Relaxed surfaces of LaCo2 (I41/amd)

Miller indices refer to the conventional cell with roughly a = 4.1 Å, c = 13.7 Å. A slab's termination, or an adsorbate's site, needn't be the most stable one. Unless it was free, the lattice is the bulk crystal's, which may come from another functional.

A (112) slab (16 Co and 8 La atoms, net moment 19.2 μB), relaxed in r2SCAN:
24
Lattice="5.885 0 0 0 7.36 0 0 0 24.6374" pbc="T T F"
Co 4.693 1.501 7.924
Co 5.606 5.181 7.924
La 1.465 2.52 8.29
La 2.948 6.2 8.29
Co 4.315 3.541 8.825
Co 0.098 7.221 8.825
Co 1.567 0.32 10.505
Co 2.846 4 10.505
La 4.431 1.354 10.95
La 5.868 5.034 10.95
Co 1.45 2.382 11.412
Co 2.963 6.062 11.412
Co 0.021 2.776 13.226
Co 4.393 6.456 13.226
La 1.488 0.124 13.688
La 2.925 3.804 13.688
Co 4.51 1.158 14.133
Co 5.789 4.838 14.133
Co 3.041 1.617 15.813
Co 1.373 5.297 15.813
La 0.006 2.638 16.348
La 4.408 6.318 16.348
Co 2.664 3.657 16.713
Co 1.75 7.337 16.713

A (101) slab (12 Co and 6 La atoms, net moment 13.7 μB), relaxed in r2SCAN:
18
Lattice="4.1613 0 0 -2.0807 7.0598 0 0 0 26.5754" pbc="T T F"
La 2.081 3.297 7.978
Co 0 5.321 8.747
Co 2.081 0.555 9.079
Co 0 1.618 9.315
Co 0 3.661 10.227
La 2.081 5.903 10.775
La 2.081 1.988 11.77
Co 0 4.151 12.492
Co 0 6.316 13.137
Co 0 0.288 13.438
Co 0 2.453 14.084
La 2.081 4.616 14.805
La 2.081 0.701 15.8
Co 0 2.943 16.348
Co 0 4.986 17.26
Co 2.081 6.049 17.496
Co 0 1.283 17.829
La 2.081 3.306 18.597

A (110) slab (32 Co and 16 La atoms, net moment 37.7 μB), relaxed in r2SCAN:
48
Lattice="5.885 0 0 0 13.4924 0 0 0 27.41" pbc="T T F"
La 2.943 6.746 7.888
Co 5.648 5.66 7.979
Co 0.237 7.833 7.979
La 1.47 3.348 9.293
La 4.415 10.144 9.293
Co 4.696 2.288 9.378
Co 4.307 4.514 9.385
Co 1.578 8.978 9.385
Co 1.189 11.204 9.378
Co 2.86 5.614 10.736
Co 3.025 7.879 10.736
La 2.943 0 10.768
Co 0.147 1.132 10.806
La 0 6.746 10.78
Co 5.738 12.361 10.806
Co 1.565 2.238 12.237
La 4.448 3.356 12.199
Co 1.476 4.491 12.22
Co 4.409 9.001 12.22
La 1.437 10.136 12.199
Co 4.32 11.254 12.237
La 0 0 13.686
Co 2.991 1.129 13.706
Co 0.048 5.617 13.704
La 2.943 6.746 13.724
Co 5.837 7.876 13.704
Co 2.894 12.363 13.706
Co 4.418 2.255 15.19
La 1.505 3.39 15.211
Co 4.508 4.508 15.173
Co 1.377 8.985 15.173
La 4.38 10.103 15.211
Co 1.467 11.238 15.19
La 2.943 0 16.63
Co 3.09 5.615 16.605
La 0 6.746 16.642
Co 2.795 7.878 16.605
Co 5.803 1.132 16.674
Co 0.082 12.36 16.674
Co 1.365 2.232 18.025
Co 1.754 4.458 18.032
Co 4.131 9.034 18.032
Co 4.52 11.26 18.025
La 4.412 3.398 18.117
La 1.473 10.094 18.117
Co 2.706 1.086 19.431
Co 3.179 12.406 19.431
La 0 0 19.522

A (100) slab (20 Co and 10 La atoms, net moment 24.5 μB), relaxed in r2SCAN:
30
Lattice="4.1613 0 0 0 13.4924 0 0 0 23.9627" pbc="T T F"
Co 0 7.937 7.755
Co 2.081 8.928 7.755
La 2.081 3.567 7.898
La 0 13.299 7.898
Co 0 5.682 8.15
Co 2.081 11.183 8.15
Co 2.081 1.17 9.686
Co 0 2.203 9.686
La 2.081 6.809 9.867
La 0 10.056 9.867
Co 0 4.447 9.976
Co 2.081 12.418 9.976
La 0 0.03 11.981
La 2.081 3.343 11.981
Co 0 5.605 11.981
Co 0 7.884 11.981
Co 2.081 8.981 11.981
Co 2.081 11.261 11.981
Co 0 4.447 13.987
Co 2.081 12.418 13.987
La 2.081 6.809 14.096
La 0 10.056 14.096
Co 2.081 1.17 14.277
Co 0 2.203 14.277
Co 0 5.682 15.813
Co 2.081 11.183 15.813
La 2.081 3.567 16.064
La 0 13.299 16.064
Co 0 7.937 16.208
Co 2.081 8.928 16.208
